Relaxed structures from a DFT study of an O vacancy holding one H in amorphous In-Zn oxide (In:Zn = 1:5)

They can include metastable forms and reference structures, such as a clean host or a free molecule. Learned potentials proposed many of the starting structures, and made any amorphous part.

A periodic cell (HIn12O77Zn60, charge +1), relaxed in r2SCAN:
150
Lattice="12.1805 0 0 0 12.1805 0 0 0 12.1805" pbc="T T T"
O 4.843 10.507 0.272
Zn 1.141 12.003 0.269
O 9.435 1.423 0.351
Zn 5.024 2.693 0.745
O 0.851 1.789 0.758
Zn 9.022 9.114 0.9
Zn 6.596 10.826 0.902
Zn 7.697 1.072 1.108
O 8.727 7.159 1.056
In 1.204 4.149 1.177
O 1.098 6.27 1.203
O 4.273 0.952 1.27
O 11.148 3.903 1.293
Zn 2.994 6.639 1.278
Zn 10.71 6.964 1.252
O 11.069 8.987 1.389
In 11.024 1.775 1.486
O 3.359 3.586 1.533
Zn 7.722 4.42 1.522
O 6.768 2.673 1.641
O 4.109 8.192 1.579
O 6.12 5.644 1.709
Zn 0.941 9.053 1.681
Zn 3.65 10.133 1.744
O 1.806 10.841 1.656
O 7.329 9.31 1.904
Zn 2.671 1.774 2.032
Zn 7.05 7.334 2.164
O 6.807 12.068 2.55
O 9.539 11.5 2.593
Zn 4.662 4.675 2.742
Zn 4.985 0.259 3.102
O 10.886 6.369 3.077
Zn 10.819 10.096 3.053
Zn 10.544 4.427 3.151
O 0.992 4.251 3.28
O 3.332 5.932 3.28
Zn 0.703 6.298 3.275
O 1.65 8.163 3.298
O 8.573 4.123 3.352
O 10.918 1.922 3.528
Zn 7.054 2.513 3.542
Zn 3.702 7.838 3.519
In 7.896 10.51 3.594
O 3.924 10.821 3.561
Zn 1.897 11.286 3.597
O 1.948 1.127 3.671
Zn 9.637 0.568 4.071
O 7.472 6.95 4.075
Zn 9.47 7.165 4.122
O 0.197 10.408 4.113
O 5.77 3.893 4.173
O 9.45 9.132 4.174
In 0.547 2.638 4.482
Zn 7.26 5.113 4.559
Zn 2.569 5.129 4.945
O 4.887 0.965 4.965
O 8.016 1.61 4.955
O 4.566 8.262 5.15
O 11.081 4.059 5.184
In 0.983 8.582 5.243
O 0.971 6.361 5.333
O 6.766 10.084 5.299
Zn 4.733 10.294 5.258
Zn 6.515 8.037 5.364
O 2.655 3.174 5.627
O 9.992 11.694 5.612
In 2.874 0.966 5.704
In 9.357 3.067 5.654
Zn 4.682 3.491 5.71
O 2.089 11.175 5.804
O 10.01 6.999 6.032
In 12.094 11.49 5.973
O 0.481 1.363 6.112
Zn 9.81 9.132 6.072
Zn 6.392 0.971 6.192
O 4.081 5.342 6.311
O 8.079 4.586 6.392
In 11.651 5.582 6.543
O 11.738 9.339 6.56
Zn 3.801 7.269 6.669
O 2.181 8.329 6.979
O 5.687 2.584 7.206
O 7.103 7.642 7.16
Zn 2.825 10.186 7.339
Zn 6.908 10.216 7.304
O 4.732 10.457 7.264
In 9.309 0.038 7.516
O 9.916 2.19 7.506
Zn 2.342 3.271 7.634
In 8.692 6.345 7.555
O 7.221 0.034 7.689
Zn 11.924 2.209 7.714
O 2.933 1.244 7.804
Zn 7.119 3.664 7.818
O 0.574 4.055 7.762
O 9.096 9.929 7.787
O 11.352 11.739 8.011
Zn 4.721 5.056 8.18
Zn 11.071 9.88 8.336
O 10.611 5.723 8.394
O 4.401 6.953 8.534
Zn 1.056 8.349 8.62
Zn 4.59 1.786 8.702
O 6.648 5.24 8.905
O 1.657 10.357 8.891
O 3.696 3.635 9.008
Zn 1.984 0.163 9.124
In 6.302 7.554 9.132
O 6.671 9.71 9.272
Zn 4.833 10.494 9.265
O 0.517 1.456 9.392
H 7.833 2.91 9.394
Zn 9.563 2.451 9.518
Zn 0.196 4.824 9.538
O 1.303 6.639 9.639
O 8.574 7.354 9.633
O 9.269 0.492 9.7
O 11.533 8.693 9.682
Zn 8.584 9.403 9.671
Zn 7.109 0.05 9.802
Zn 10.556 7.045 9.829
Zn 11.391 0.084 9.852
O 5.125 0.285 9.853
Zn 3.183 7.186 10.001
O 3.888 9.046 10.298
O 10.97 3.438 10.363
Zn 7.011 4.041 10.488
Zn 3.337 4.254 10.819
Zn 2.233 9.976 10.773
Zn 0.47 2.447 10.994
O 2.473 11.948 11.024
O 1.426 4.109 11.206
O 6.24 7.306 11.269
O 9.4 9.877 11.347
O 5.302 3.828 11.383
Zn 8.154 6.69 11.471
Zn 0.776 6.909 11.526
Zn 11.449 9.597 11.539
O 3.544 6.104 11.616
O 11.017 6.33 11.581
O 11.58 11.598 11.618
Zn 9.399 11.86 11.626
Zn 4.302 0.04 11.665
O 7.35 12.01 11.749
Zn 10.244 4.476 11.826
O 8.277 4.709 11.812
Zn 4.945 8.626 11.935
O 1.13 8.832 11.891
Zn 5.402 5.72 12.093

A periodic cell (HIn12O77Zn60, charge +1), relaxed in HSE06:
150
Lattice="12.1805 0 0 0 12.1805 0 0 0 12.1805" pbc="T T T"
O 4.846 10.501 0.275
Zn 1.131 11.998 0.266
O 9.45 1.402 0.381
O 0.842 1.786 0.759
Zn 5.023 2.692 0.775
Zn 9.024 9.109 0.889
Zn 6.59 10.834 0.909
O 8.729 7.158 1.037
Zn 7.707 1.06 1.13
In 1.2 4.158 1.18
O 1.099 6.266 1.203
O 4.264 0.95 1.272
O 11.152 3.909 1.282
Zn 2.988 6.642 1.277
Zn 10.707 6.97 1.25
O 11.062 8.992 1.394
In 11.031 1.803 1.485
O 3.35 3.592 1.544
Zn 7.71 4.417 1.513
O 4.094 8.195 1.582
O 6.773 2.663 1.653
O 6.115 5.646 1.706
Zn 0.929 9.062 1.68
Zn 3.648 10.137 1.744
O 1.801 10.842 1.659
O 7.335 9.309 1.896
Zn 2.662 1.778 2.025
Zn 7.073 7.327 2.163
O 9.515 11.493 2.622
O 6.8 12.051 2.56
Zn 4.664 4.694 2.756
Zn 4.981 0.253 3.109
O 10.887 6.362 3.07
Zn 10.81 10.103 3.063
Zn 10.553 4.422 3.154
O 8.576 4.134 3.339
O 0.963 4.231 3.273
O 3.313 5.928 3.288
Zn 0.704 6.293 3.272
O 1.635 8.167 3.308
O 10.93 1.917 3.515
Zn 3.683 7.833 3.522
Zn 7.079 2.558 3.554
In 7.887 10.493 3.583
O 3.923 10.814 3.567
Zn 1.895 11.288 3.6
O 1.955 1.13 3.675
Zn 9.645 0.574 4.077
O 7.487 6.952 4.072
Zn 9.487 7.173 4.124
O 0.193 10.41 4.122
O 5.778 3.919 4.188
O 9.443 9.136 4.176
In 0.546 2.62 4.472
Zn 7.288 5.12 4.564
O 4.887 0.975 4.97
O 8.036 1.638 4.963
Zn 2.559 5.126 4.959
O 4.579 8.244 5.143
O 11.075 4.042 5.194
In 0.965 8.574 5.24
O 0.961 6.357 5.333
O 6.777 10.074 5.295
Zn 4.745 10.271 5.252
Zn 6.529 8.031 5.368
O 2.658 3.164 5.621
O 10.006 11.711 5.626
In 2.882 0.969 5.699
In 9.366 3.067 5.692
Zn 4.681 3.496 5.712
O 2.081 11.201 5.801
O 10.045 7.004 6.023
In 12.099 11.497 5.975
O 0.472 1.366 6.103
Zn 9.821 9.157 6.063
Zn 6.403 0.998 6.189
O 4.05 5.333 6.332
O 8.108 4.596 6.407
In 11.66 5.564 6.532
O 11.745 9.35 6.553
Zn 3.802 7.271 6.669
O 2.173 8.332 6.954
O 5.691 2.597 7.21
O 7.112 7.579 7.151
Zn 2.814 10.187 7.316
Zn 6.896 10.244 7.303
O 4.723 10.459 7.258
In 9.318 0.034 7.523
O 9.917 2.182 7.519
In 8.738 6.366 7.532
Zn 2.347 3.265 7.627
O 7.238 0.044 7.683
Zn 11.93 2.204 7.714
O 2.933 1.239 7.794
Zn 7.109 3.699 7.815
O 0.579 4.053 7.757
O 9.098 9.932 7.785
O 11.353 11.741 8.011
Zn 4.69 5.058 8.199
Zn 11.068 9.883 8.322
O 10.632 5.738 8.372
O 4.404 6.964 8.532
Zn 1.059 8.354 8.611
Zn 4.583 1.783 8.695
O 6.603 5.219 8.933
O 1.667 10.357 8.881
O 3.68 3.627 9.021
Zn 1.978 0.164 9.123
In 6.315 7.516 9.115
O 6.664 9.66 9.239
Zn 4.848 10.476 9.26
O 0.516 1.458 9.399
H 7.814 2.889 9.402
Zn 9.564 2.454 9.517
Zn 0.212 4.829 9.528
O 1.311 6.65 9.639
O 8.58 7.332 9.615
O 9.268 0.495 9.702
O 11.533 8.698 9.668
Zn 8.569 9.384 9.662
Zn 7.117 0.1 9.816
Zn 11.385 0.095 9.85
Zn 10.564 7.049 9.821
O 5.134 0.282 9.852
Zn 3.195 7.189 10.004
O 3.879 9.05 10.304
O 10.971 3.443 10.357
Zn 6.993 4.025 10.502
Zn 3.337 4.245 10.839
Zn 2.229 9.979 10.766
Zn 0.467 2.458 10.995
O 2.467 11.948 11.025
O 1.425 4.111 11.222
O 6.237 7.3 11.252
O 9.391 9.87 11.334
O 5.292 3.818 11.405
Zn 8.145 6.677 11.46
Zn 0.774 6.918 11.525
Zn 11.442 9.596 11.529
O 3.543 6.105 11.618
O 11.02 6.337 11.573
O 11.577 11.59 11.606
Zn 9.401 11.856 11.629
Zn 4.295 0.028 11.665
Zn 10.249 4.487 11.814
O 8.277 4.7 11.806
O 7.356 12.016 11.759
Zn 4.936 8.62 11.932
O 1.122 8.837 11.89
Zn 5.398 5.72 12.089

A periodic cell (HIn12O77Zn60, charge -1), relaxed in r2SCAN:
150
Lattice="12.1805 0 0 0 12.1805 0 0 0 12.1805" pbc="T T T"
O 4.827 10.491 0.282
Zn 1.104 11.998 0.264
O 9.414 1.4 0.416
O 0.845 1.788 0.76
Zn 4.982 2.686 0.752
Zn 9.002 9.103 0.846
Zn 6.58 10.801 0.918
O 8.715 7.149 0.997
Zn 7.672 1.045 1.14
In 1.195 4.156 1.189
O 1.08 6.285 1.217
Zn 10.688 6.955 1.232
O 4.257 0.933 1.273
O 11.136 3.892 1.278
Zn 2.979 6.657 1.281
O 11.046 8.994 1.383
In 11.023 1.763 1.502
Zn 7.694 4.391 1.496
O 6.728 2.646 1.649
O 3.323 3.566 1.584
O 4.095 8.209 1.594
O 6.109 5.645 1.711
Zn 0.921 9.05 1.676
O 1.779 10.846 1.67
Zn 3.632 10.146 1.755
O 7.345 9.297 1.908
Zn 2.643 1.746 2.022
Zn 7.063 7.32 2.139
O 9.529 11.494 2.641
O 6.782 12.03 2.573
Zn 4.649 4.671 2.729
Zn 4.98 0.275 3.132
Zn 10.532 4.435 3.133
O 10.874 6.381 3.064
Zn 10.804 10.081 3.063
O 8.565 4.125 3.3
O 0.977 4.256 3.286
O 3.321 5.938 3.269
Zn 0.694 6.313 3.276
O 1.647 8.188 3.302
O 10.944 1.884 3.546
Zn 7.058 2.534 3.544
Zn 3.702 7.838 3.526
In 7.894 10.489 3.613
O 3.92 10.828 3.578
Zn 1.875 11.277 3.616
O 1.947 1.109 3.672
O 7.474 6.965 4.046
Zn 9.644 0.557 4.12
Zn 9.467 7.159 4.144
O 0.171 10.406 4.141
O 5.76 3.905 4.155
O 9.456 9.124 4.206
In 0.554 2.633 4.491
Zn 7.257 5.128 4.54
O 8.022 1.616 4.936
Zn 2.582 5.107 4.931
O 4.896 1.011 4.986
O 11.085 4.074 5.148
O 4.575 8.237 5.157
O 0.995 6.377 5.311
In 0.99 8.604 5.257
O 6.772 10.055 5.321
Zn 4.739 10.267 5.262
Zn 6.535 8.013 5.393
O 2.666 3.161 5.607
In 2.875 0.947 5.715
In 9.351 3.087 5.663
Zn 4.728 3.482 5.728
O 9.982 11.663 5.656
O 2.085 11.139 5.807
O 10.033 6.995 6.037
In 12.084 11.482 6.021
O 0.557 1.33 6.107
Zn 9.812 9.134 6.112
Zn 6.413 1.063 6.225
O 8.059 4.61 6.305
O 4.064 5.315 6.31
In 11.682 5.584 6.512
O 11.75 9.329 6.616
Zn 3.8 7.232 6.675
O 2.192 8.32 6.98
O 7.113 7.488 7.138
O 4.732 10.469 7.248
O 5.756 2.684 7.258
Zn 6.88 10.293 7.33
O 10.079 2.132 7.375
Zn 2.844 10.176 7.358
In 9.299 0.072 7.563
Zn 2.389 3.281 7.619
In 8.732 6.253 7.557
O 7.209 0.076 7.699
Zn 12.012 2.202 7.711
O 0.618 4.065 7.723
O 2.977 1.23 7.806
O 9.082 9.941 7.812
Zn 7.378 3.604 7.97
O 11.351 11.751 8.06
Zn 4.785 4.974 8.166
O 10.702 5.761 8.385
Zn 11.038 9.914 8.392
O 4.382 6.894 8.524
Zn 1.028 8.359 8.599
Zn 4.642 1.797 8.71
O 1.661 10.356 8.885
O 3.681 3.615 9.03
O 6.587 5.16 8.997
Zn 2.011 0.157 9.139
In 6.307 7.437 9.107
Zn 9.419 2.798 9.234
O 6.627 9.562 9.2
Zn 4.881 10.475 9.283
O 0.581 1.476 9.4
Zn 0.168 4.845 9.494
O 1.287 6.648 9.629
O 8.585 7.31 9.622
O 9.275 0.67 9.694
O 11.535 8.701 9.698
Zn 8.51 9.385 9.673
O 5.055 0.206 9.844
Zn 10.551 7.059 9.846
Zn 11.3 0.276 9.868
Zn 7.082 0.517 9.926
Zn 3.17 7.183 9.971
H 6.721 2.139 10.294
O 10.988 3.457 10.29
O 3.868 9.037 10.293
Zn 6.971 3.778 10.507
Zn 3.326 4.28 10.828
Zn 2.22 9.963 10.766
Zn 0.457 2.493 10.986
O 2.45 11.925 11.049
O 1.429 4.137 11.235
O 6.24 7.313 11.275
O 9.384 9.892 11.311
Zn 8.127 6.591 11.429
O 5.2 3.895 11.467
Zn 0.77 6.898 11.521
Zn 11.436 9.636 11.524
O 3.512 6.163 11.625
O 11.012 6.3 11.58
O 11.55 11.632 11.597
Zn 9.36 11.898 11.57
Zn 4.289 0.021 11.663
Zn 10.215 4.42 11.78
O 8.24 4.634 11.797
O 7.346 11.981 11.787
Zn 4.923 8.613 11.922
O 1.107 8.833 11.895
Zn 5.392 5.743 12.08

A periodic cell (HIn12O77Zn60, charge -1), relaxed in HSE06:
150
Lattice="12.1805 0 0 0 12.1805 0 0 0 12.1805" pbc="T T T"
O 4.831 10.48 0.29
Zn 1.093 11.992 0.262
O 9.43 1.377 0.445
O 0.84 1.783 0.762
Zn 4.984 2.683 0.784
Zn 9.006 9.1 0.841
Zn 6.575 10.814 0.924
O 8.716 7.15 0.98
Zn 7.685 1.036 1.167
In 1.197 4.16 1.2
O 1.078 6.276 1.22
Zn 10.683 6.959 1.235
O 4.249 0.928 1.274
O 11.144 3.897 1.271
Zn 2.97 6.659 1.282
O 11.037 8.998 1.395
In 11.034 1.788 1.496
Zn 7.677 4.393 1.479
O 3.318 3.569 1.601
O 4.076 8.209 1.599
O 6.734 2.638 1.663
O 6.102 5.655 1.708
Zn 0.907 9.059 1.68
O 1.771 10.845 1.676
Zn 3.625 10.148 1.755
O 7.353 9.3 1.899
Zn 2.638 1.746 2.018
Zn 7.083 7.317 2.138
O 6.777 12.016 2.585
Zn 4.651 4.688 2.743
O 9.506 11.489 2.676
Zn 4.976 0.263 3.138
Zn 10.529 4.422 3.142
O 10.87 6.369 3.062
Zn 10.795 10.09 3.08
O 8.561 4.147 3.269
O 0.955 4.236 3.288
O 3.302 5.933 3.276
Zn 0.687 6.305 3.275
O 1.628 8.185 3.313
O 10.964 1.875 3.526
Zn 3.681 7.832 3.53
Zn 7.093 2.585 3.554
In 7.887 10.474 3.604
O 3.916 10.815 3.581
Zn 1.876 11.28 3.623
O 1.956 1.112 3.679
O 7.487 6.972 4.042
Zn 9.653 0.569 4.132
O 5.767 3.928 4.166
Zn 9.481 7.166 4.152
O 9.451 9.125 4.214
O 0.173 10.403 4.153
In 0.551 2.611 4.48
Zn 7.283 5.136 4.534
O 8.051 1.653 4.944
Zn 2.565 5.102 4.94
O 4.893 1 4.989
O 4.585 8.22 5.149
O 11.067 4.05 5.161
O 0.974 6.37 5.313
In 0.967 8.591 5.254
O 6.78 10.044 5.31
Zn 4.75 10.246 5.255
Zn 6.545 8.008 5.396
O 2.675 3.153 5.604
In 2.884 0.956 5.717
In 9.354 3.088 5.741
Zn 4.729 3.498 5.731
O 10.004 11.679 5.669
O 2.081 11.168 5.807
O 10.052 6.993 6.039
In 12.092 11.487 6.024
O 0.563 1.332 6.097
Zn 9.82 9.152 6.11
Zn 6.422 1.084 6.216
O 8.077 4.632 6.302
O 4.032 5.312 6.327
In 11.679 5.563 6.501
O 11.755 9.335 6.608
Zn 3.799 7.239 6.673
O 2.179 8.319 6.954
O 7.126 7.463 7.136
O 5.753 2.692 7.248
O 4.725 10.451 7.241
Zn 2.831 10.173 7.331
Zn 6.868 10.311 7.324
O 10.106 2.104 7.393
In 8.755 6.264 7.547
In 9.311 0.063 7.573
Zn 2.402 3.282 7.614
O 7.229 0.076 7.669
Zn 12.036 2.19 7.713
O 0.625 4.063 7.714
O 2.985 1.232 7.804
O 9.095 9.943 7.815
Zn 7.366 3.624 7.973
O 11.363 11.751 8.059
Zn 4.761 4.985 8.178
O 10.717 5.77 8.366
Zn 11.046 9.917 8.38
O 4.387 6.912 8.52
Zn 1.034 8.36 8.592
Zn 4.652 1.8 8.716
O 1.677 10.35 8.879
O 3.674 3.618 9.042
O 6.556 5.166 9.007
Zn 2.017 0.157 9.143
In 6.314 7.42 9.093
Zn 9.428 2.819 9.224
O 6.626 9.537 9.178
Zn 4.883 10.453 9.276
O 0.586 1.472 9.412
Zn 0.172 4.85 9.476
O 1.294 6.654 9.631
O 8.593 7.295 9.608
O 9.268 0.654 9.696
O 11.537 8.704 9.688
Zn 8.504 9.371 9.661
O 5.05 0.18 9.841
Zn 10.559 7.063 9.836
Zn 11.295 0.283 9.863
Zn 7.076 0.527 9.937
Zn 3.182 7.179 9.975
H 6.614 2.162 10.163
O 11.007 3.467 10.288
O 3.86 9.034 10.303
Zn 6.952 3.794 10.509
Zn 3.333 4.271 10.849
Zn 2.216 9.961 10.764
Zn 0.473 2.506 10.985
O 2.443 11.917 11.056
O 1.441 4.135 11.264
O 6.239 7.31 11.259
O 9.373 9.887 11.303
Zn 8.121 6.585 11.418
O 5.2 3.888 11.495
Zn 0.766 6.904 11.522
Zn 11.427 9.637 11.517
O 3.514 6.165 11.629
O 11.013 6.309 11.574
O 11.546 11.625 11.584
Zn 9.354 11.896 11.566
Zn 4.282 0.001 11.662
Zn 10.226 4.431 11.77
O 8.245 4.629 11.788
O 7.343 12.002 11.796
Zn 4.912 8.604 11.925
O 1.096 8.836 11.897
Zn 5.389 5.745 12.078

A periodic cell (HIn12O77Zn60, charge +1), relaxed in r2SCAN:
150
Lattice="12.1805 0 0 0 12.1805 0 0 0 12.1805" pbc="T T T"
O 9.382 1.503 0.217
O 4.823 10.504 0.289
Zn 1.102 12.012 0.264
Zn 5.027 2.708 0.723
O 0.807 1.802 0.751
Zn 9.008 9.094 0.91
Zn 6.585 10.791 0.907
Zn 7.644 1.074 1.087
In 1.191 4.17 1.117
O 8.742 7.147 1.074
O 4.249 0.968 1.244
O 11.127 3.96 1.249
O 1.125 6.29 1.172
Zn 3.019 6.639 1.225
Zn 10.729 7.003 1.258
In 10.96 1.861 1.44
O 11.069 9.021 1.386
O 3.338 3.601 1.498
Zn 7.725 4.36 1.625
O 4.119 8.174 1.586
O 6.733 2.635 1.728
O 6.108 5.613 1.725
Zn 0.92 9.073 1.691
Zn 3.601 10.09 1.73
O 1.79 10.863 1.656
O 7.312 9.284 1.915
Zn 2.64 1.797 1.997
Zn 7.052 7.297 2.165
O 9.499 11.477 2.538
O 6.775 12.052 2.555
Zn 4.614 4.693 2.73
Zn 4.907 0.168 3.013
Zn 10.701 4.554 3.119
O 10.968 6.491 3.098
Zn 10.791 10.088 3.068
O 0.87 4.239 3.2
O 3.26 5.916 3.311
Zn 0.808 6.308 3.266
O 1.669 8.196 3.304
O 8.703 4.239 3.399
O 10.863 1.907 3.491
Zn 3.702 7.817 3.522
Zn 6.599 2.213 3.629
In 7.875 10.481 3.601
O 3.9 10.775 3.565
Zn 1.881 11.296 3.601
O 1.959 1.146 3.653
Zn 9.578 0.537 4.025
O 7.47 6.928 4.08
Zn 9.465 7.144 4.138
O 0.181 10.414 4.108
O 5.722 3.905 4.166
O 9.441 9.131 4.216
In 0.523 2.639 4.451
Zn 7.226 5.083 4.542
O 4.953 1.046 4.849
O 7.954 1.567 4.874
Zn 2.597 5.175 5.047
O 11.112 4.057 5.169
O 4.582 8.227 5.15
In 0.973 8.578 5.245
In 9.278 3.137 5.288
O 6.755 10.069 5.307
Zn 4.728 10.245 5.255
O 0.973 6.357 5.353
Zn 6.532 8.007 5.384
O 2.665 3.209 5.623
O 9.988 11.755 5.604
In 2.899 1.011 5.671
Zn 4.709 3.543 5.768
O 2.096 11.22 5.778
In 12.079 11.508 5.947
O 0.502 1.371 6.08
O 9.966 6.943 6.071
Zn 9.798 9.037 6.128
Zn 6.396 0.964 6.2
O 8.055 4.478 6.397
O 4.11 5.363 6.363
In 11.635 5.561 6.549
O 11.732 9.346 6.558
Zn 3.831 7.295 6.714
O 2.198 8.353 6.967
O 5.705 2.573 7.201
O 7.139 7.64 7.172
O 9.972 2.212 7.27
Zn 2.814 10.226 7.316
Zn 6.91 10.201 7.307
O 4.727 10.467 7.252
In 9.294 0.024 7.52
Zn 2.375 3.304 7.639
In 8.634 6.213 7.595
O 7.218 0.025 7.686
Zn 11.994 2.197 7.702
O 2.96 1.257 7.78
O 0.589 4.051 7.772
O 9.122 9.939 7.798
H 9.608 2.777 7.973
Zn 7.213 3.515 7.95
O 11.347 11.796 7.992
Zn 4.832 5.05 8.211
Zn 11.12 9.934 8.338
O 10.635 5.686 8.428
O 4.444 6.947 8.558
Zn 1.077 8.356 8.609
Zn 4.614 1.796 8.708
O 6.744 5.228 8.888
O 1.651 10.379 8.872
O 3.733 3.647 8.999
Zn 2.001 0.18 9.111
In 6.341 7.552 9.152
O 6.677 9.702 9.267
Zn 4.842 10.485 9.257
O 0.54 1.465 9.383
Zn 0.172 4.818 9.538
O 1.324 6.661 9.632
O 9.258 0.459 9.71
O 8.583 7.339 9.651
O 11.552 8.717 9.667
Zn 8.595 9.392 9.658
Zn 7.101 0.122 9.813
Zn 11.351 0.161 9.845
Zn 10.559 7.081 9.792
O 5.117 0.271 9.859
Zn 3.205 7.179 10.003
O 3.883 9.054 10.301
Zn 9.194 2.336 10.416
O 10.901 3.35 10.44
Zn 7.124 3.809 10.455
Zn 3.358 4.254 10.806
Zn 2.228 9.988 10.755
Zn 0.432 2.455 10.988
O 2.445 11.957 11.026
O 1.42 4.118 11.153
O 6.258 7.314 11.291
O 5.346 3.808 11.357
O 9.399 9.823 11.35
Zn 8.158 6.65 11.487
Zn 0.78 6.948 11.503
Zn 11.448 9.605 11.531
O 3.597 6.086 11.601
O 11.023 6.391 11.569
O 11.529 11.625 11.612
Zn 4.276 0.027 11.659
Zn 9.394 11.777 11.66
Zn 10.233 4.577 11.796
O 7.367 11.98 11.773
O 8.247 4.688 11.892
Zn 4.952 8.621 11.932
O 1.129 8.864 11.896
Zn 5.481 5.669 12.054

A periodic cell (HIn12O77Zn60, charge +1), relaxed in HSE06:
150
Lattice="12.1805 0 0 0 12.1805 0 0 0 12.1805" pbc="T T T"
O 9.398 1.495 0.237
O 4.83 10.499 0.291
Zn 1.095 12.011 0.258
O 0.802 1.803 0.746
Zn 5.024 2.704 0.755
Zn 9.01 9.095 0.899
Zn 6.584 10.808 0.91
Zn 7.666 1.065 1.118
In 1.19 4.178 1.124
O 8.744 7.152 1.057
O 4.24 0.964 1.248
O 11.138 3.967 1.243
O 1.124 6.285 1.174
Zn 3.01 6.647 1.228
Zn 10.726 7.01 1.256
In 10.972 1.884 1.429
O 11.061 9.027 1.393
O 3.327 3.606 1.51
Zn 7.715 4.35 1.626
O 4.107 8.179 1.59
O 6.736 2.625 1.746
O 6.108 5.614 1.729
Zn 0.907 9.087 1.692
Zn 3.603 10.097 1.73
O 1.788 10.866 1.658
O 7.318 9.288 1.905
Zn 2.631 1.798 1.99
Zn 7.073 7.294 2.164
O 9.475 11.47 2.569
O 6.77 12.039 2.567
Zn 4.613 4.707 2.745
Zn 4.904 0.164 3.021
Zn 10.705 4.541 3.121
O 10.965 6.476 3.09
Zn 10.782 10.094 3.082
O 0.859 4.22 3.201
O 3.245 5.916 3.317
Zn 0.802 6.305 3.265
O 1.655 8.199 3.313
O 8.707 4.227 3.412
O 10.876 1.903 3.467
Zn 3.685 7.815 3.527
Zn 6.603 2.235 3.649
In 7.868 10.465 3.592
O 3.899 10.769 3.571
Zn 1.879 11.296 3.603
O 1.961 1.148 3.656
Zn 9.59 0.546 4.034
O 7.482 6.927 4.075
Zn 9.478 7.147 4.14
O 0.18 10.413 4.118
O 5.726 3.924 4.18
O 9.434 9.129 4.217
In 0.515 2.616 4.438
Zn 7.243 5.087 4.546
O 4.955 1.063 4.848
O 7.968 1.587 4.882
Zn 2.58 5.163 5.049
O 4.595 8.209 5.147
O 11.111 4.037 5.178
In 0.959 8.571 5.242
Zn 4.742 10.22 5.25
In 9.277 3.147 5.305
O 6.768 10.055 5.303
O 0.961 6.356 5.353
Zn 6.547 7.999 5.39
O 2.672 3.194 5.618
O 10.005 11.766 5.613
In 2.903 1.014 5.663
Zn 4.704 3.548 5.771
O 2.09 11.244 5.776
In 12.085 11.511 5.951
O 0.491 1.375 6.072
O 9.992 6.94 6.063
Zn 9.806 9.046 6.121
Zn 6.406 0.989 6.202
O 8.079 4.487 6.414
O 4.074 5.352 6.378
In 11.64 5.544 6.536
O 11.739 9.349 6.55
Zn 3.828 7.291 6.713
O 2.193 8.357 6.944
O 5.706 2.585 7.207
O 7.148 7.563 7.162
O 4.722 10.477 7.245
O 9.964 2.207 7.275
Zn 2.809 10.228 7.295
Zn 6.893 10.235 7.307
In 9.303 0.015 7.519
Zn 2.378 3.29 7.63
In 8.677 6.218 7.58
O 7.235 0.039 7.681
Zn 11.987 2.203 7.695
O 2.962 1.249 7.766
O 0.596 4.054 7.766
O 9.119 9.938 7.792
H 9.603 2.761 7.981
Zn 7.218 3.526 7.954
O 11.348 11.791 7.989
Zn 4.806 5.043 8.222
Zn 11.105 9.93 8.323
O 10.655 5.7 8.407
O 4.447 6.948 8.555
Zn 1.079 8.369 8.599
Zn 4.604 1.795 8.702
O 6.708 5.198 8.918
O 1.667 10.38 8.864
O 3.714 3.638 9.013
Zn 1.993 0.182 9.108
In 6.355 7.502 9.132
O 6.665 9.637 9.227
Zn 4.866 10.472 9.255
O 0.539 1.472 9.38
Zn 0.226 4.849 9.523
O 1.334 6.679 9.634
O 8.59 7.315 9.637
Zn 8.572 9.375 9.648
O 9.265 0.457 9.705
O 11.552 8.722 9.654
Zn 7.109 0.229 9.828
Zn 11.351 0.174 9.837
Zn 10.565 7.083 9.787
O 5.125 0.271 9.857
Zn 3.221 7.184 10.006
O 3.879 9.059 10.306
Zn 9.199 2.334 10.42
O 10.893 3.345 10.441
Zn 7.09 3.814 10.48
Zn 2.228 9.993 10.749
Zn 3.358 4.249 10.827
Zn 0.427 2.474 10.98
O 2.441 11.959 11.025
O 1.417 4.128 11.166
O 6.255 7.303 11.275
O 9.388 9.821 11.336
O 5.324 3.803 11.388
Zn 8.15 6.636 11.48
Zn 0.777 6.964 11.506
Zn 11.44 9.61 11.519
O 3.593 6.092 11.607
O 11.028 6.395 11.562
O 11.528 11.621 11.597
Zn 9.391 11.778 11.644
Zn 4.271 0.015 11.659
Zn 10.243 4.582 11.787
O 7.372 12 11.78
O 8.253 4.679 11.898
Zn 4.948 8.616 11.928
O 1.12 8.873 11.895
Zn 5.47 5.673 12.063
